Relaxed structures from a DFT study of SiH3 adsorbed on Ir(111) precovered with 7.8 Si per nm²

They can include metastable forms and reference structures, such as a clean host or a free molecule. Learned potentials proposed many of the starting structures, and made any amorphous part.

A slab (H3Ir96Si9), relaxed in rev-vdW-DF2 with the first 64 atoms held:
108
Lattice="10.9144 0 0 -5.4572 9.4522 0 0 0 30" pbc="T T F"
Ir 1.364 0.788 6
Ir 4.093 0.788 6
Ir 6.822 0.788 6
Ir 9.55 0.788 6
Ir 0 3.151 6
Ir 2.729 3.151 6
Ir 5.457 3.151 6
Ir 8.186 3.151 6
Ir -1.364 5.514 6
Ir 1.364 5.514 6
Ir 4.093 5.514 6
Ir 6.822 5.514 6
Ir -2.729 7.877 6
Ir 0 7.877 6
Ir 2.729 7.877 6
Ir 5.457 7.877 6
Ir 0 0 8.228
Ir 2.729 0 8.228
Ir 5.457 0 8.228
Ir 8.186 0 8.228
Ir -1.364 2.363 8.228
Ir 1.364 2.363 8.228
Ir 4.093 2.363 8.228
Ir 6.822 2.363 8.228
Ir -2.729 4.726 8.228
Ir 0 4.726 8.228
Ir 2.729 4.726 8.228
Ir 5.457 4.726 8.228
Ir -4.093 7.089 8.228
Ir -1.364 7.089 8.228
Ir 1.364 7.089 8.228
Ir 4.093 7.089 8.228
Ir 0 1.575 10.456
Ir 2.729 1.575 10.456
Ir 5.457 1.575 10.456
Ir 8.186 1.575 10.456
Ir -1.364 3.938 10.456
Ir 1.364 3.938 10.456
Ir 4.093 3.938 10.456
Ir 6.822 3.938 10.456
Ir -2.729 6.301 10.456
Ir 0 6.301 10.456
Ir 2.729 6.301 10.456
Ir 5.457 6.301 10.456
Ir -4.093 8.665 10.456
Ir -1.364 8.665 10.456
Ir 1.364 8.665 10.456
Ir 4.093 8.665 10.456
Ir 1.364 0.788 12.684
Ir 4.093 0.788 12.684
Ir 6.822 0.788 12.684
Ir 9.55 0.788 12.684
Ir 0 3.151 12.684
Ir 2.729 3.151 12.684
Ir 5.457 3.151 12.684
Ir 8.186 3.151 12.684
Ir -1.364 5.514 12.684
Ir 1.364 5.514 12.684
Ir 4.093 5.514 12.684
Ir 6.822 5.514 12.684
Ir -2.729 7.877 12.684
Ir 0 7.877 12.684
Ir 2.729 7.877 12.684
Ir 5.457 7.877 12.684
Ir 5.457 0.002 14.888
Ir 10.912 0 14.889
Ir -1.352 2.348 14.903
Ir 4.108 2.349 14.899
Ir 1.373 2.363 14.889
Ir 6.842 2.359 14.908
Ir -0.004 4.722 14.898
Ir 2.724 4.712 14.9
Ir 5.458 4.725 14.89
Ir 8.185 4.714 14.901
Ir -4.087 7.092 14.885
Ir -1.352 7.076 14.897
Ir 1.371 7.087 14.884
Ir 4.105 7.078 14.901
Ir -2.73 9.442 14.896
Ir 2.725 9.443 14.902
Ir 0.053 1.553 17.11
Ir 5.492 1.563 17.134
Ir 1.355 3.932 17.135
Ir 6.803 3.935 17.133
Ir 0.038 6.294 17.128
Ir 5.492 6.291 17.129
Ir -4.107 8.659 17.128
Ir 1.343 8.651 17.119
Ir 2.715 1.571 17.171
Ir 8.164 1.561 17.226
Ir -1.331 3.948 17.193
Ir 4.131 3.927 17.18
Ir -2.751 6.308 17.157
Ir 2.709 6.296 17.166
Ir 4.131 8.649 17.182
Ir -1.328 8.655 17.181
Si -1.223 2.324 18.907
Si 4.202 2.291 19.001
Si 2.651 4.671 19
Si 8.08 4.728 18.993
Si -1.255 7.013 18.995
Si 4.197 7.007 18.999
Si 2.593 9.329 19.001
Si -2.815 9.395 18.997
Si -0.915 2.203 21.23
H -0.28 0.888 21.535
H 0.004 3.319 21.602
H 8.695 2.336 21.939
